Relaxed point defects in AgCuHgGeSe4 (I-4)

Each is one defect in a periodic cell, named by the atoms that it adds and removes. Nearby atoms may have rearranged, and its site needn't be the most stable one. Unless it was free, the lattice is the bulk crystal's, which may come from another functional.

One Se vacancy (Ag6Cu6Ge6Hg6Se23, charge +2), relaxed in r2SCAN:
47
Lattice="2.9606 -8.8819 -5.6624 2.9606 8.8819 -5.6624 8.8819 -2.9606 5.6624" pbc="T T T"
Hg 5.936 -2.999 -8.541
Ge 8.871 -0.014 -8.502
Se 4.389 -4.64 -7.047
Se 7.5 -1.345 -7.043
Se 4.39 1.282 -7.039
Cu 5.644 -0.399 -6.027
Ag 3.01 -2.888 -5.652
Cu 5.822 -5.874 -5.619
Cu 5.86 5.907 -5.625
Ag 8.863 -2.955 -5.498
Se 4.639 -7.455 -4.281
Se 7.146 -4.423 -4.252
Se 13.147 -4.429 -4.317
Se 10.692 -1.556 -4.309
Se 4.687 4.365 -4.285
Se 4.645 -1.428 -4.21
Hg 2.968 -5.899 -2.854
Ge 5.989 2.867 -2.877
Hg 8.903 -5.98 -2.835
Ge 11.895 -3.027 -2.83
Ge 5.915 -2.926 -2.829
Hg 8.796 5.905 -2.779
Hg 2.909 0.113 -2.734
Hg 9.279 -0.353 -2.438
Se 10.405 -10.148 -1.402
Se 7.393 -7.701 -1.354
Se 4.439 -4.166 -1.357
Se 10.381 -4.208 -1.388
Se 1.459 -1.719 -1.382
Se 10.358 1.792 -1.373
Se 7.306 -1.644 -1.294
Se 4.412 1.821 -1.34
Se 7.27 4.263 -1.329
Ag 6.261 -5.663 -0.38
Cu 8.964 -8.89 0.008
Cu 8.872 -2.938 -0.016
Ag 5.801 0.098 0.002
Ag 11.826 0.062 -0.005
Cu 8.801 3.041 -0.009
Se 10.169 -7.337 1.344
Se 7.628 1.44 1.334
Se 7.623 -4.422 1.415
Se 4.197 -1.445 1.366
Se 10.14 -1.422 1.355
Ge 8.896 -5.912 2.795
Ge 8.87 0.003 2.809
Ag 8.902 -2.958 5.615

One Se vacancy (Ag6Cu6Ge6Hg6Se23, charge -2), relaxed in r2SCAN:
47
Lattice="2.9606 -8.8819 -5.6624 2.9606 8.8819 -5.6624 8.8819 -2.9606 5.6624" pbc="T T T"
Ag 5.959 -0.029 -11.269
Hg 5.992 -3.112 -8.667
Ge 8.911 -0.053 -8.475
Hg 5.85 2.942 -8.375
Se 7.537 -1.456 -7.089
Se 4.396 -4.665 -7.008
Se 4.401 1.212 -6.884
Cu 5.887 -0.333 -5.861
Cu 5.876 -5.903 -5.592
Ag 2.991 -2.928 -5.607
Cu 5.898 5.906 -5.606
Cu 11.868 -0.116 -5.509
Ag 9.016 -2.831 -5.298
Hg 7.9 0.846 -4.431
Se 13.112 -4.458 -4.257
Se 4.726 4.277 -4.31
Se 4.652 -7.442 -4.178
Se 7.166 -4.409 -4.238
Se 4.695 -1.505 -4.192
Se 10.622 -1.378 -3.935
Hg 8.977 -5.905 -2.877
Ge 11.887 -2.978 -2.789
Ge 6.149 2.746 -2.849
Ge 11.805 2.951 -2.77
Ge 5.977 -2.949 -2.724
Hg 3.001 0.118 -2.689
Hg 8.781 5.827 -2.666
Se 10.252 1.666 -1.585
Se 7.484 -1.605 -1.542
Se 7.518 -7.74 -1.413
Se 1.478 -1.71 -1.369
Se 10.411 -10.172 -1.324
Se 4.488 -4.239 -1.29
Se 10.406 -4.207 -1.317
Se 4.48 1.754 -1.244
Se 7.268 4.279 -1.18
Ag 6.211 -5.871 -0.205
Ag 5.985 -0.074 -0.072
Cu 8.918 2.939 -0.07
Cu 8.808 -2.88 -0.034
Ag 11.703 0.167 -0.042
Se 10.159 -7.341 1.418
Se 7.639 -4.416 1.427
Se 4.252 -1.464 1.381
Se 10.14 -1.445 1.399
Se 7.673 1.413 1.356
Ge 8.881 -0.022 2.868

One Se vacancy (Ag6Cu6Ge6Hg6Se23, charge -1, atomic moments summing to 0.8 μB), relaxed in r2SCAN:
47
Lattice="2.9606 -8.8819 -5.6624 2.9606 8.8819 -5.6624 8.8819 -2.9606 5.6624" pbc="T T T"
Hg 5.957 -3.052 -8.602
Ge 8.923 -0.045 -8.475
Hg 5.874 2.956 -8.401
Se 4.415 -4.679 -7.012
Se 7.559 -1.428 -7.05
Se 4.408 1.218 -6.927
Cu 5.853 -0.345 -5.869
Cu 5.883 -5.921 -5.589
Ag 2.995 -2.949 -5.618
Cu 5.951 5.886 -5.594
Ag 3.005 8.836 -5.627
Cu 11.878 -0.12 -5.516
Ag 9.008 -2.88 -5.316
Se 13.107 -4.449 -4.269
Hg 7.685 0.987 -4.341
Se 4.718 4.316 -4.293
Se 4.665 -7.46 -4.2
Se 7.178 -4.432 -4.236
Se 4.689 -1.52 -4.195
Se 10.601 -1.395 -3.985
Hg 8.966 -5.933 -2.841
Ge 11.864 -2.976 -2.798
Ge 6.063 2.854 -2.815
Ge 11.821 2.941 -2.753
Ge 5.996 -2.946 -2.733
Hg 2.973 0.084 -2.722
Hg 8.83 5.86 -2.709
Se 7.506 -1.603 -1.559
Se 10.284 1.647 -1.552
Se 7.489 -7.739 -1.366
Se 10.422 -10.165 -1.317
Se 4.516 -4.248 -1.303
Se 10.41 -4.214 -1.315
Se 1.508 -1.732 -1.346
Se 4.486 1.745 -1.285
Se 7.302 4.273 -1.221
Ag 6.195 -5.881 -0.164
Ag 6.003 -0.07 -0.104
Cu 8.922 2.935 -0.077
Cu 8.807 -2.894 -0.045
Ag 11.74 0.117 -0.025
Se 10.157 -7.348 1.416
Se 7.654 -4.43 1.435
Se 10.135 -1.456 1.389
Se 4.278 -1.447 1.384
Se 7.666 1.413 1.363
Ge 8.884 -0.026 2.858

One Hg vacancy (Ag6Cu6Ge6Hg5Se24, charge -2), relaxed in r2SCAN:
47
Lattice="2.9606 -8.8819 -5.6624 2.9606 8.8819 -5.6624 8.8819 -2.9606 5.6624" pbc="T T T"
Ag 5.973 0.075 -11.197
Hg 5.926 -2.96 -8.496
Se 4.505 1.312 -7.229
Se 7.447 -1.244 -7.05
Se 4.405 -4.666 -7.007
Ag 3.047 2.884 -5.779
Ag 8.88 -2.959 -5.668
Cu 5.857 0.053 -5.748
Cu 5.881 -5.967 -5.598
Ag 2.903 -3.033 -5.51
Se 7.173 -4.388 -4.279
Se 13.074 -4.41 -4.283
Se 4.705 -1.498 -4.311
Se 10.612 -1.55 -4.3
Se 7.172 1.513 -4.321
Se 4.675 4.407 -4.327
Se 4.624 -7.345 -4.129
Ge 5.904 -8.857 -2.897
Hg 8.922 0.01 -2.855
Ge 5.917 2.954 -2.866
Hg 8.833 -5.92 -2.772
Ge 5.885 -2.975 -2.789
Ge 11.868 -2.953 -2.77
Hg 2.959 -0.051 -2.822
Se 4.366 -4.269 -1.578
Se 1.388 -1.687 -1.353
Se 7.388 -1.685 -1.39
Se 4.459 1.733 -1.379
Se 10.404 1.725 -1.376
Se 7.36 4.205 -1.392
Se 10.398 -10.114 -1.341
Se 7.349 -7.666 -1.341
Se 10.413 -4.254 -1.342
Ag 5.835 -5.836 -0.119
Cu 3.011 -2.989 -0.104
Cu 8.896 -2.957 -0.007
Ag 5.914 0.013 -0.001
Cu 8.874 2.96 -0.011
Cu 8.924 -8.805 0.077
Se 7.601 -4.489 1.34
Se 4.213 -1.478 1.35
Se 10.154 -1.42 1.366
Se 7.625 1.449 1.399
Se 10.2 -7.465 1.573
Ge 8.9 -5.948 2.77
Hg 5.953 -2.939 2.803
Ge 8.887 -0.003 2.849

One Ge vacancy (Ag6Cu6Ge5Hg6Se24, charge -4), loosely relaxed in r2SCAN:
47
Lattice="2.9606 -8.8819 -5.6624 2.9606 8.8819 -5.6624 8.8819 -2.9606 5.6624" pbc="T T T"
Hg 6.113 -3.087 -8.848
Ge 8.883 -0.028 -8.479
Hg 5.918 2.942 -8.349
Se 4.425 -4.665 -7.069
Se 7.443 -1.299 -7.067
Se 4.401 1.204 -6.916
Ag 9 -3.082 -5.815
Cu 5.942 -6.009 -5.698
Ag 2.992 -2.956 -5.69
Ag 14.768 -2.965 -5.62
Cu 6.052 -0.018 -5.605
Cu 5.798 5.967 -5.636
Ag 8.762 2.867 -5.511
Ag 3.02 3.104 -5.548
Se 7.152 -4.4 -4.324
Se 10.606 -1.567 -4.302
Se 4.667 -1.528 -4.263
Se 4.867 4.319 -4.262
Se 4.639 -7.425 -4.232
Se 13.078 -4.45 -4.245
Se 7.01 1.564 -4.178
Hg 8.801 0.112 -3.195
Hg 8.888 -5.931 -2.933
Ge 5.922 -2.966 -2.817
Ge 11.871 -2.961 -2.794
Ge 11.808 2.965 -2.848
Hg 3.115 0.141 -2.536
Hg 8.709 5.816 -2.509
Se 7.272 4.007 -1.503
Se 10.393 -10.124 -1.4
Se 7.36 -7.59 -1.377
Se 10.364 -4.199 -1.37
Se 1.422 -1.652 -1.438
Se 7.355 -1.676 -1.399
Se 10.391 1.692 -1.422
Se 4.557 1.891 -1.448
Se 4.466 -4.163 -1.309
Ag 5.797 0.096 -0.109
Cu 8.844 3.028 -0.084
Cu 8.877 -8.863 0
Cu 8.828 -2.923 0.01
Se 7.65 1.431 1.316
Se 10.163 -7.377 1.399
Se 7.608 -4.48 1.371
Se 4.229 -1.425 1.39
Se 10.143 -1.429 1.377
Ge 8.903 0.014 2.811

One Ge vacancy (Ag6Cu6Ge5Hg6Se24, charge -3, atomic moments summing to 0.8 μB), loosely relaxed in r2SCAN:
47
Lattice="2.9606 -8.8819 -5.6624 2.9606 8.8819 -5.6624 8.8819 -2.9606 5.6624" pbc="T T T"
Hg 6.093 -3.084 -8.777
Ge 8.886 -0.017 -8.471
Hg 5.916 2.952 -8.358
Se 4.428 -4.667 -7.056
Se 7.458 -1.304 -7.047
Se 4.387 1.212 -6.941
Ag 9.015 -3.098 -5.814
Cu 5.95 -6.02 -5.702
Ag 2.983 -2.96 -5.688
Ag 14.777 -2.961 -5.628
Cu 6.022 -0.024 -5.63
Ag 2.983 3.077 -5.554
Cu 5.837 5.953 -5.614
Ag 8.778 2.88 -5.509
Se 7.159 -4.4 -4.328
Se 10.602 -1.568 -4.301
Se 4.662 -1.53 -4.266
Se 4.821 4.323 -4.284
Se 4.639 -7.423 -4.227
Se 13.087 -4.444 -4.249
Se 7.017 1.55 -4.221
Hg 8.799 0.104 -3.176
Hg 8.882 -5.937 -2.921
Ge 5.926 -2.965 -2.826
Ge 11.857 -2.969 -2.794
Ge 11.816 2.968 -2.843
Hg 3.114 0.122 -2.539
Hg 8.734 5.842 -2.525
Se 4.553 1.907 -1.487
Se 7.298 4.025 -1.532
Se 10.407 -10.112 -1.39
Se 7.36 -7.586 -1.364
Se 10.356 -4.205 -1.368
Se 1.434 -1.677 -1.402
Se 7.345 -1.663 -1.399
Se 10.381 1.696 -1.408
Se 4.485 -4.173 -1.317
Ag 5.781 0.111 -0.127
Cu 8.845 3.033 -0.085
Cu 8.876 -8.867 -0.001
Cu 8.818 -2.916 0.001
Se 7.644 1.434 1.311
Se 10.156 -7.379 1.406
Se 7.614 -4.468 1.385
Se 10.142 -1.452 1.391
Se 4.239 -1.412 1.395
Ge 8.906 0.016 2.806

One interstitial Se atom (Ag6Cu6Ge6Hg6Se25, charge -2), loosely relaxed in r2SCAN:
49
Lattice="2.9606 -8.8819 -5.6624 2.9606 8.8819 -5.6624 8.8819 -2.9606 5.6624" pbc="T T T"
Hg 6.014 -2.716 -8.016
Se 4.457 1.416 -7.181
Se 7.639 -1.173 -6.839
Se 3.827 -5.207 -6.13
Ag 9.214 -3.078 -5.824
Cu 5.851 0.111 -5.774
Ag 2.968 -8.77 -5.679
Cu 6.047 -5.887 -5.712
Ag 2.932 2.757 -5.584
Se 4.977 4.39 -4.482
Se 7.237 -4.277 -4.435
Se 4.653 -1.432 -4.38
Se 4.859 -7.568 -4.286
Se 10.516 -1.381 -4.298
Se 7.195 1.487 -4.343
Se 13.08 -4.188 -4.249
Se 1.961 4.297 -3.557
Hg 2.967 -5.837 -3.254
Hg 8.792 -5.876 -2.96
Ge 5.926 -2.905 -2.964
Ge 6.06 -8.965 -2.857
Ge 11.806 -2.802 -2.887
Hg 2.816 -0.03 -2.947
Ge 5.983 2.99 -2.938
Ge 11.711 2.994 -2.871
Hg 8.832 0.085 -2.825
Hg 8.719 5.768 -2.617
Se 4.474 -4.189 -1.585
Se 4.385 1.757 -1.58
Se 10.356 -4.128 -1.476
Se 10.227 -10.234 -1.418
Se 7.395 -7.612 -1.397
Se 1.362 -1.699 -1.393
Se 7.29 -1.679 -1.42
Se 10.414 1.672 -1.367
Se 7.483 3.854 -1.263
Ag 11.974 -5.747 -0.333
Cu 3.076 -2.872 -0.18
Ag 5.84 -5.913 -0.145
Cu 8.7 -3.066 -0.097
Ag 5.777 0.1 -0.124
Cu 8.915 -8.841 -0.002
Cu 9.268 2.644 0.58
Se 10.037 -7.129 1.262
Se 7.449 -4.491 1.36
Se 9.888 -1.632 1.359
Se 4.317 -1.538 1.356
Se 7.448 1.361 1.442
Ge 8.904 0.051 2.984

One interstitial Se atom (Ag6Cu6Ge6Hg6Se25, charge -1, atomic moments summing to 0.8 μB), relaxed in r2SCAN:
49
Lattice="2.9606 -8.8819 -5.6624 2.9606 8.8819 -5.6624 8.8819 -2.9606 5.6624" pbc="T T T"
Hg 6.095 -2.716 -8.2
Se 4.394 1.427 -7.092
Se 7.575 -1.187 -6.873
Se 3.933 -5.172 -6.315
Cu 6.084 -5.913 -5.754
Cu 5.857 0.111 -5.753
Ag 3.013 -8.773 -5.715
Ag 9.117 -3.06 -5.742
Ag 3.041 2.864 -5.375
Se 7.217 -4.329 -4.394
Se 4.67 -1.463 -4.373
Se 4.8 -7.498 -4.283
Se 13.007 -4.09 -4.334
Se 10.517 -1.376 -4.313
Se 7.247 1.461 -4.347
Se 4.981 4.36 -4.266
Hg 2.912 -5.856 -3.142
Ge 5.999 -8.932 -2.857
Hg 8.793 -5.851 -2.856
Ge 5.92 -2.928 -2.937
Ge 11.782 -2.773 -2.868
Hg 2.887 -0.122 -2.853
Ge 6.063 2.871 -2.855
Hg 8.849 0.029 -2.817
Hg 8.788 5.799 -2.714
Se 4.454 -4.202 -1.549
Se 4.469 1.668 -1.495
Se 10.435 1.657 -1.451
Se 10.251 -10.233 -1.435
Se 7.378 -7.638 -1.395
Se 10.373 -4.116 -1.442
Se 1.344 -1.759 -1.39
Se 7.317 -1.706 -1.412
Se 7.499 3.958 -1.252
Ag 12.005 -5.758 -0.35
Ag 5.859 -5.904 -0.153
Cu 2.983 -2.96 -0.139
Cu 8.924 -8.857 -0.021
Cu 8.778 -3.001 -0.04
Ag 5.8 -0.048 -0.034
Cu 9.02 2.785 0.356
Se 10.108 -7.17 1.203
Se 7.506 -4.494 1.312
Se 4.206 -1.56 1.378
Se 10.012 -1.604 1.426
Se 7.397 1.345 1.462
Se 10.602 1.653 1.791
Ge 8.783 -5.927 2.723
Ge 8.895 0.017 2.934

One interstitial Ag atom (Ag7Cu6Ge6Hg6Se24, charge +1), relaxed in r2SCAN:
49
Lattice="2.9606 -8.8819 -5.6624 2.9606 8.8819 -5.6624 8.8819 -2.9606 5.6624" pbc="T T T"
Hg 6.986 -2.91 -8.513
Se 4.326 1.332 -7.075
Se 7.459 -0.995 -6.962
Se 4.289 -4.918 -6.943
Ag 8.894 -2.89 -5.796
Ag 8.869 2.911 -5.686
Cu 5.924 5.839 -5.673
Cu 6.049 -5.954 -5.648
Cu 5.72 0.072 -5.623
Se 12.995 -4.096 -4.46
Se 7.202 -4.336 -4.363
Se 4.698 4.155 -4.442
Se 4.711 -7.388 -4.276
Se 4.609 -1.588 -4.346
Se 10.455 -1.384 -4.303
Se 7.177 1.447 -4.312
Ge 6.015 -8.794 -2.862
Ag 13.057 -5.992 -2.877
Hg 2.933 -5.879 -2.858
Hg 8.87 -5.846 -2.895
Ge 5.912 -2.969 -2.867
Ge 11.73 -2.815 -2.894
Hg 2.937 -0.096 -2.859
Ge 5.947 2.832 -2.831
Ge 11.797 2.921 -2.833
Hg 8.834 5.794 -2.826
Hg 8.82 0.005 -2.724
Se 7.446 -7.571 -1.402
Se 4.505 -4.241 -1.402
Se 10.369 -4.152 -1.419
Se 1.446 -1.798 -1.37
Se 7.316 -1.735 -1.36
Se 4.448 1.632 -1.413
Se 10.277 -10.263 -1.345
Se 10.299 1.776 -1.34
Se 7.299 4.136 -1.342
Ag 11.789 -5.934 -0.148
Ag 11.602 -0.053 -0.067
Ag 0.199 0.07 -0.112
Cu 8.875 -8.876 -0.009
Cu 8.816 -3.004 -0.007
Ag 5.857 -0.052 0.021
Cu 8.839 2.978 0.167
Se 10.114 -7.354 1.351
Se 7.591 -4.533 1.361
Se 4.171 -1.508 1.398
Se 10.063 -1.546 1.406
Se 7.585 1.356 1.4
Ge 8.766 -0.166 2.872

One interstitial Hg atom (Ag6Cu6Ge6Hg7Se24, charge +2), relaxed in r2SCAN:
49
Lattice="2.9606 -8.8819 -5.6624 2.9606 8.8819 -5.6624 8.8819 -2.9606 5.6624" pbc="T T T"
Hg 7.383 -2.898 -8.517
Se 4.345 1.325 -7.071
Se 4.251 -4.939 -6.958
Se 7.461 -0.936 -6.989
Ag 8.88 -2.876 -5.825
Cu 11.782 0.041 -5.672
Ag 8.834 2.949 -5.664
Cu 6.032 -5.949 -5.64
Cu 5.7 0.07 -5.579
Cu 5.911 5.893 -5.637
Se 12.963 -4.1 -4.469
Se 4.721 4.107 -4.454
Se 7.197 -4.322 -4.382
Se 4.676 -7.364 -4.287
Se 4.601 -1.604 -4.339
Se 10.454 -1.403 -4.315
Se 7.208 1.407 -4.307
Ge 6.037 -8.716 -2.867
Hg 13.23 -6.01 -2.907
Hg 8.859 -5.819 -2.919
Ge 5.91 -2.979 -2.861
Ge 11.702 -2.79 -2.851
Hg 2.942 -5.842 -2.828
Hg 2.911 -0.15 -2.849
Ge 5.951 2.767 -2.836
Ge 11.785 2.918 -2.82
Hg 8.831 5.773 -2.838
Hg 8.82 -0.038 -2.701
Se 7.442 -7.496 -1.392
Se 4.486 -4.207 -1.377
Se 10.377 -4.176 -1.412
Se 4.402 1.626 -1.432
Se 7.274 4.122 -1.356
Se 10.231 -10.245 -1.337
Se 1.41 -1.793 -1.34
Se 7.325 -1.768 -1.35
Se 10.299 1.75 -1.34
Ag 11.761 -5.949 -0.084
Ag 11.605 -0.075 -0.073
Ag 5.853 -0.044 -0.067
Ag 0.158 0.1 -0.138
Cu 8.833 -3.019 0.006
Cu 8.811 2.946 0.125
Se 10.088 -7.373 1.373
Se 7.595 -4.53 1.371
Se 10.069 -1.556 1.408
Se 4.192 -1.46 1.408
Se 7.555 1.349 1.387
Ge 8.705 -0.211 2.825

One interstitial Ge atom (Ag6Cu6Ge7Hg6Se24, charge +4), loosely relaxed in r2SCAN:
49
Lattice="2.9606 -8.8819 -5.6624 2.9606 8.8819 -5.6624 8.8819 -2.9606 5.6624" pbc="T T T"
Ag 5.873 -0.176 -11.192
Hg 5.938 -2.972 -8.561
Ge 8.607 0.007 -8.547
Hg 5.922 3.017 -8.426
Se 4.453 -4.595 -7.003
Se 7.3 -1.227 -7.034
Se 4.397 1.358 -7.023
Cu 5.866 -6.01 -5.751
Cu 11.838 -0.009 -5.661
Cu 5.844 0.072 -5.689
Ag 2.997 3.11 -5.666
Ag 8.756 -2.791 -5.565
Ag 3.049 -3.041 -5.45
Ag 8.938 3.006 -5.437
Se 4.524 -7.412 -4.379
Se 7.017 -4.383 -4.405
Se 12.983 -4.481 -4.258
Se 4.68 -1.453 -4.27
Se 10.588 -1.516 -4.305
Se 7.185 1.492 -4.312
Se 4.734 4.46 -4.289
Ge 8.853 -8.937 -3.047
Hg 8.911 -4.998 -2.866
Hg 8.892 -0.017 -2.859
Ge 5.87 2.895 -2.868
Ge 5.893 -2.911 -2.835
Ge 11.905 -2.872 -2.832
Hg 2.906 -0.064 -2.833
Ge 11.921 2.866 -2.788
Hg 8.946 4.876 -2.813
Se 10.351 -10.131 -1.562
Se 7.39 -7.65 -1.611
Se 4.597 -4.285 -1.368
Se 7.407 -1.723 -1.388
Se 4.436 1.663 -1.41
Se 10.336 1.723 -1.389
Se 1.453 -1.722 -1.331
Se 10.626 -4.169 -1.229
Se 7.113 4.211 -1.238
Cu 3.016 -3.06 -0.113
Cu 9.028 -2.841 -0.088
Ag 5.907 -0.038 -0.149
Cu 8.815 3.03 -0.088
Se 7.901 -4.499 1.293
Se 10.253 -1.389 1.341
Se 10.137 -7.418 1.369
Se 4.201 -1.494 1.521
Se 7.56 1.462 1.536
Ge 9.101 0.023 2.834

One interstitial Ge atom (Ag6Cu6Ge7Hg6Se24, charge +2), relaxed in r2SCAN:
49
Lattice="2.9606 -8.8819 -5.6624 2.9606 8.8819 -5.6624 8.8819 -2.9606 5.6624" pbc="T T T"
Hg 7.221 -2.833 -8.605
Hg 5.885 2.996 -8.46
Se 4.278 -4.686 -7.144
Se 7.439 -0.946 -6.998
Se 4.273 1.37 -6.994
Cu 5.841 -5.852 -5.742
Ag 8.757 -2.831 -5.644
Cu 5.723 0.109 -5.604
Cu 11.786 0.051 -5.645
Cu 5.926 5.937 -5.609
Se 4.794 4.107 -4.44
Se 4.638 -7.351 -4.315
Se 7.126 -4.388 -4.339
Se 4.635 -1.572 -4.327
Se 10.53 -1.475 -4.289
Se 7.214 1.461 -4.301
Se 13.052 -4.268 -4.208
Ge 6.006 -8.684 -2.863
Hg 8.901 -5.776 -2.887
Ge 5.893 -2.98 -2.835
Ge 11.723 -2.878 -2.769
Hg 8.756 -0.156 -2.836
Hg 3.013 -0.129 -2.78
Ge 5.981 2.792 -2.777
Ge 11.812 2.961 -2.836
Hg 8.825 5.836 -2.826
Se 10.265 1.73 -1.467
Se 7.457 -7.501 -1.398
Se 4.458 -4.201 -1.362
Se 4.412 1.692 -1.358
Se 10.375 -4.206 -1.325
Se 1.416 -1.761 -1.328
Se 7.301 -1.76 -1.313
Se 7.219 4.246 -1.326
Se 10.243 -10.252 -1.246
Ag 11.814 -5.985 -0.005
Ag 5.911 -5.914 -0.031
Cu 8.831 -3.004 0.015
Ag 0.067 -0.013 0
Ag 5.909 0.034 -0.021
Ag 11.518 -0.03 0.048
Cu 8.872 3.129 -0.041
Se 10.096 -7.36 1.387
Se 7.576 -4.493 1.393
Se 4.203 -1.4 1.412
Se 7.684 1.383 1.429
Se 10.051 -1.597 1.504
Ge 10.45 2.053 1.635
Ge 8.732 -0.218 2.959

One interstitial Ge atom (Ag6Cu6Ge7Hg6Se24, charge +1, atomic moments summing to 0.7 μB), relaxed in r2SCAN:
49
Lattice="2.9606 -8.8819 -5.6624 2.9606 8.8819 -5.6624 8.8819 -2.9606 5.6624" pbc="T T T"
Ag 5.974 -0.055 -11.166
Hg 6.822 -2.446 -9.009
Hg 5.894 2.996 -8.403
Se 4.244 -4.652 -7.2
Se 7.604 -1.049 -6.952
Se 4.316 1.3 -6.991
Cu 5.791 -5.835 -5.785
Ag 8.908 -2.978 -5.654
Cu 5.88 0.044 -5.699
Ag 8.806 2.997 -5.651
Se 4.968 4.076 -4.509
Se 7.088 -4.367 -4.383
Se 4.656 -1.519 -4.353
Se 4.666 -7.351 -4.272
Se 12.852 -4.234 -4.326
Se 10.518 -1.44 -4.271
Se 7.238 1.414 -4.262
Hg 8.822 -5.758 -2.886
Ge 5.882 -2.956 -2.867
Ge 6.027 -8.69 -2.79
Ge 11.704 -2.866 -2.778
Hg 2.991 -0.081 -2.85
Hg 8.801 -0.106 -2.798
Ge 5.99 2.809 -2.802
Ge 11.817 2.959 -2.835
Hg 8.805 5.821 -2.738
Se 4.452 -4.143 -1.363
Se 1.407 -1.692 -1.363
Se 4.374 1.722 -1.403
Se 10.411 1.655 -1.395
Se 7.449 -7.47 -1.333
Se 10.343 -4.189 -1.339
Se 7.272 -1.736 -1.335
Se 7.333 4.085 -1.284
Se 10.281 -10.254 -1.227
Ag 5.786 -0.001 -0.07
Cu 8.859 -8.82 0.03
Ag 11.823 -5.928 -0.004
Cu 8.776 -2.995 -0.008
Cu 2.928 -2.85 0.051
Cu 8.86 2.799 0.114
Ag 11.717 -0.09 0.222
Se 10.139 -7.343 1.392
Se 7.564 -4.491 1.413
Se 7.461 1.34 1.435
Se 9.979 -1.56 1.467
Se 4.207 -1.419 1.479
Ge 10.698 2.007 1.665
Ge 8.662 -0.154 2.917

Se in place of one Ag atom (Ag5Cu6Ge6Hg6Se25, charge +1), loosely relaxed in r2SCAN:
48
Lattice="2.9606 -8.8819 -5.6624 2.9606 8.8819 -5.6624 8.8819 -2.9606 5.6624" pbc="T T T"
Hg 6.127 -3.128 -8.425
Hg 5.755 3.095 -8.293
Se 7.433 -1.235 -7.07
Se 4.407 -4.652 -7.039
Se 4.381 1.224 -7.004
Cu 5.933 -5.94 -5.73
Ag 8.85 -2.961 -5.689
Ag 2.953 -2.945 -5.65
Cu 5.922 -0.015 -5.666
Cu 11.765 0.033 -5.699
Ag 2.952 2.97 -5.632
Ag 8.882 2.956 -5.626
Se 14.399 -2.401 -5.147
Se 4.762 4.372 -4.366
Se 7.184 -4.443 -4.314
Se 13.114 -4.418 -4.273
Se 4.692 -1.545 -4.313
Se 10.567 -1.524 -4.334
Se 7.189 1.48 -4.306
Se 4.735 -7.293 -4.142
Ge 5.977 -8.938 -2.861
Ge 5.949 -2.979 -2.865
Ge 5.92 2.893 -2.856
Hg 8.841 5.706 -2.946
Hg 8.9 -5.923 -2.842
Ge 11.801 -2.929 -2.84
Hg 2.929 -0.173 -2.766
Hg 8.871 -0.039 -2.823
Se 10.265 -10.061 -1.508
Se 7.34 -7.602 -1.404
Se 4.528 -4.205 -1.366
Se 10.397 -4.207 -1.387
Se 7.351 -1.71 -1.371
Se 4.453 1.654 -1.423
Se 10.419 1.672 -1.427
Se 7.324 4.174 -1.366
Se 1.351 -1.735 -1.335
Cu 2.988 -2.908 -0.104
Cu 8.943 2.968 -0.068
Cu 8.893 -2.929 -0.032
Ag 5.952 0.06 0.024
Se 10.134 -7.397 1.314
Se 7.696 -4.512 1.322
Se 4.265 -1.475 1.338
Se 10.184 -1.495 1.376
Se 7.705 1.473 1.362
Ge 8.929 -5.962 2.803
Ge 8.961 -0.013 2.772

Se in place of one Ag atom (Ag5Cu6Ge6Hg6Se25, charge +2, atomic moments summing to 0.7 μB), loosely relaxed in r2SCAN:
48
Lattice="2.9606 -8.8819 -5.6624 2.9606 8.8819 -5.6624 8.8819 -2.9606 5.6624" pbc="T T T"
Hg 5.881 -2.962 -8.561
Ge 8.925 -0.125 -8.499
Hg 5.622 3.07 -8.331
Se 7.405 -1.28 -7.075
Se 4.39 -4.654 -7.039
Se 4.372 1.182 -7.028
Cu 5.956 -5.879 -5.736
Ag 8.852 -2.974 -5.675
Cu 5.941 -0.026 -5.675
Cu 11.707 0.063 -5.631
Ag 8.88 2.973 -5.554
Cu 6.053 5.795 -5.589
Se 4.764 -7.482 -4.42
Se 7.164 -4.431 -4.286
Se 12.988 -4.414 -4.288
Se 4.663 -1.541 -4.342
Se 10.508 -1.499 -4.273
Se 7.159 1.497 -4.287
Se 4.643 4.374 -4.308
Hg 3.129 0.23 -3.046
Ge 5.906 -2.974 -2.863
Ge 5.947 2.982 -2.854
Hg 8.878 -5.909 -2.795
Ge 11.747 -2.974 -2.843
Hg 8.85 0.024 -2.78
Ge 11.784 2.977 -2.813
Hg 8.915 5.946 -2.704
Se 1.786 -1.797 -1.451
Se 7.278 -7.6 -1.408
Se 4.496 -4.319 -1.427
Se 7.305 -1.716 -1.377
Se 4.532 1.739 -1.376
Se 7.355 4.219 -1.365
Se 10.305 -10.013 -1.291
Se 10.35 -4.201 -1.333
Se 10.416 1.716 -1.316
Se 0.554 -0.119 -0.134
Ag 11.832 -5.921 -0.034
Cu 8.808 -2.958 -0.025
Ag 11.819 -0.074 0.019
Ag 5.939 0.027 0.008
Cu 8.837 2.946 0.004
Se 10.07 -7.293 1.344
Se 7.609 -4.431 1.427
Se 4.306 -1.496 1.376
Se 10.04 -1.457 1.383
Se 7.603 1.461 1.406
Ge 8.841 0.017 2.868
